Relaxed crystal structures

CaAu2Zn3 (P6/mmm), relaxed in r2SCAN:
{"group": "P6/mmm", "cell": {"a": 5.402, "c": 4.347}, "sites": [["Ca", "1a", 0, 0, 0], ["Au", "2c", "1/3", "2/3", 0], ["Zn", "3g", 0.5, 0, 0.5]]}

RbAu3Zn4 (P4/mmm), relaxed in r2SCAN:
{"group": "P4/mmm", "cell": {"a": 4.481, "c": 8.44}, "sites": [["Rb", "1a", 0, 0, 0], ["Au", "1b", 0, 0, 0.5], ["Au", "2h", 0.5, 0.5, 0.1751], ["Zn", "4i", 0, 0.5, 0.3388]]}

CsAu3Zn4 (P4/mmm), relaxed in r2SCAN:
{"group": "P4/mmm", "cell": {"a": 4.553, "c": 9.211}, "sites": [["Cs", "1a", 0, 0, 0], ["Au", "1b", 0, 0, 0.5], ["Au", "2h", 0.5, 0.5, 0.2279], ["Zn", "4i", 0, 0.5, 0.3563]]}

PtAuZn2 (P4/mmm), relaxed in r2SCAN:
{"group": "P4/mmm", "cell": {"a": 2.901, "c": 14.162}, "sites": [["Zn", "1a", 0, 0, 0], ["Pt", "2h", 0.5, 0.5, 0.1204], ["Zn", "2g", 0, 0, 0.238], ["Au", "2h", 0.5, 0.5, 0.3709], ["Zn", "1b", 0, 0, 0.5]]}

AuZn2 (Cmcm), relaxed in r2SCAN:
{"group": "Cmcm", "cell": {"a": 8.23, "b": 4.897, "c": 4.509}, "sites": [["Au", "4c", 0, 0.2002, 0.25], ["Zn", "8g", 0.3305, 0.1808, 0.25]]}

KAuZn3 (I4mm), relaxed in r2SCAN:
{"group": "I4mm", "cell": {"a": 4.472, "c": 10.678}, "sites": [["K", "2a", 0, 0, 0], ["Au", "2a", 0, 0, 0.6199], ["Zn", "2a", 0, 0, 0.3765], ["Zn", "4b", 0, 0.5, 0.2498]]}

RbAu2Zn3 (P6/mmm), relaxed in r2SCAN:
{"group": "P6/mmm", "cell": {"a": 6.182, "c": 3.863}, "sites": [["Rb", "1a", 0, 0, 0], ["Au", "2c", "1/3", "2/3", 0], ["Zn", "3g", 0.5, 0, 0.5]]}

KAuZn2 (R-3m), relaxed in LDA:
{"group": "R-3m", "cell": {"a": 4.385, "c": 17.269}, "sites": [["Au", "3a", 0, 0, 0], ["K", "3b", 0, 0, 0.5], ["Zn", "6c", 0, 0, 0.3171]]}

KAu2Zn3 (P6/mmm), relaxed in LDA:
{"group": "P6/mmm", "cell": {"a": 5.747, "c": 3.962}, "sites": [["K", "1a", 0, 0, 0], ["Au", "2c", "1/3", "2/3", 0], ["Zn", "3g", 0.5, 0, 0.5]]}

RbAuZn2 (R-3m), relaxed in LDA:
{"group": "R-3m", "cell": {"a": 4.404, "c": 18.063}, "sites": [["Au", "3a", 0, 0, 0], ["Rb", "3b", 0, 0, 0.5], ["Zn", "6c", 0, 0, 0.3193]]}

RbAuZn2 (R-3m), relaxed in r2SCAN:
{"group": "R-3m", "cell": {"a": 4.484, "c": 18.766}, "sites": [["Au", "3a", 0, 0, 0], ["Rb", "3b", 0, 0, 0.5], ["Zn", "6c", 0, 0, 0.3203]]}

CsAuZn2 (R-3m), relaxed in LDA:
{"group": "R-3m", "cell": {"a": 4.423, "c": 18.905}, "sites": [["Au", "3a", 0, 0, 0], ["Cs", "3b", 0, 0, 0.5], ["Zn", "6c", 0, 0, 0.3204]]}
